Relaxed structures from a DFT study of the aqueous oxidation of the Si-Si bond of Si(OSiH3)2(SiH3)-SiH3 (a cluster model of silicon under its native oxide) by peracetic acid; 3 further explicit waters, multistep oxidation

They can include metastable forms and fragments. Learned potentials proposed many of the starting structures.

The reactants' complex (2 C, 22 H, 8 O and 5 Si atoms, singlet), relaxed in B3LYP-D4 in a continuum of water:
37
pbc="F F F"
Si -2.36 1.846 1.072
O -0.89 2.402 0.574
Si 0.509 2.148 -0.248
Si 0.093 1.328 -2.417
O 1.442 1.071 0.613
Si 1.975 0.968 2.185
Si 1.616 4.226 -0.299
O -0.869 -0.668 -0.071
O -1.905 -1.424 -0.698
C -1.434 -2.326 -1.589
C -2.564 -3.005 -2.297
O -0.251 -2.524 -1.781
O -0.587 -1.969 2.155
O 2.083 -1.528 -0.55
O 1.915 -2.937 1.787
H -2.201 0.834 2.14
H -3.089 3.015 1.622
H -3.131 1.289 -0.062
H 1.055 0.262 -2.793
H -1.293 0.819 -2.561
H 0.268 2.458 -3.372
H 2.492 2.29 2.613
H 0.858 0.563 3.069
H 3.052 -0.042 2.22
H 2.95 4.09 -0.944
H 0.813 5.196 -1.09
H 1.808 4.781 1.068
H 1.23 -1.795 -0.954
H -2.605 -2.605 -3.323
H -2.35 -4.081 -2.356
H -3.526 -2.829 -1.802
H 0.326 -2.361 2.108
H -0.759 -1.152 0.817
H 2.055 -2.476 0.919
H 1.921 -0.615 -0.244
H -0.572 -1.367 2.914
H 1.925 -3.883 1.577

The products' complex (2 C, 22 H, 8 O and 5 Si atoms, singlet), relaxed in B3LYP-D4 in a continuum of water:
37
pbc="F F F"
Si 0.534 2.827 -0.571
O -0.205 1.45 -0.051
Si -1.081 0.621 1.035
Si -1.947 2.024 2.689
O -2.266 -0.2 0.283
Si -3.482 -0.343 -0.817
Si -0.197 -2.066 2.267
O -0.084 -0.498 1.72
O 0.334 -1.571 -1.601
C 0.506 -0.579 -2.31
C -0.512 -0.101 -3.304
O 1.589 0.168 -2.258
O 2.501 0.684 1.926
O 2.314 -2.996 -0.318
O 3.33 -0.444 -0.446
H 0.097 3.956 0.287
H 0.132 3.083 -1.972
H 2.001 2.677 -0.48
H -0.846 2.744 3.381
H -2.867 3.022 2.084
H -2.698 1.219 3.687
H -3.277 -1.587 -1.591
H -4.773 -0.41 -0.093
H -3.48 0.826 -1.728
H -1.2 -2.129 3.357
H -0.604 -2.964 1.165
H 1.139 -2.436 2.779
H 2.975 0.352 2.704
H -1.27 -0.873 -3.482
H -0.024 0.187 -4.246
H -0.999 0.8 -2.897
H 1.618 0.265 1.97
H 2.245 -0.111 -1.52
H 3.148 -1.403 -0.31
H 1.574 -2.554 -0.797
H 2.689 -3.623 -0.954
H 3.087 -0.017 0.412

An intermediate (2 C, 22 H, 8 O and 5 Si atoms, singlet), relaxed in B3LYP-D4 in a continuum of water:
37
pbc="F F F"
Si 0.8 4.201 -1.126
O 0.933 2.633 -0.718
Si 0.113 1.134 -0.387
Si -0.084 0.516 -2.655
O 1.449 0.524 0.488
Si 2.723 1.397 1.113
Si -1.674 2.004 0.866
O -0.628 -0.641 0.208
O -1.684 -1.126 -0.621
C -1.459 -2.37 -1.051
C -2.58 -2.877 -1.902
O -0.448 -3.005 -0.78
O -0.997 -1.524 2.733
O 1.726 -2.097 0.405
O 1.406 -2.702 2.83
H -0.436 4.455 -1.914
H 0.766 5.067 0.083
H 1.971 4.597 -1.95
H -1.405 0.937 -3.203
H 0.956 1.226 -3.451
H 0.065 -0.937 -2.936
H 3.449 0.439 1.981
H 3.643 1.876 0.057
H 2.243 2.532 1.933
H -1.478 1.681 2.309
H -1.82 3.486 0.769
H -2.977 1.407 0.459
H 0.873 -2.406 -0.044
H -3.415 -2.168 -1.943
H -2.187 -3.049 -2.916
H -2.918 -3.843 -1.5
H -1.113 -0.744 3.297
H -0.908 -1.165 1.812
H 0.493 -2.309 2.928
H 1.644 -1.089 0.429
H 1.307 -3.652 2.995
H 1.651 -2.407 1.403
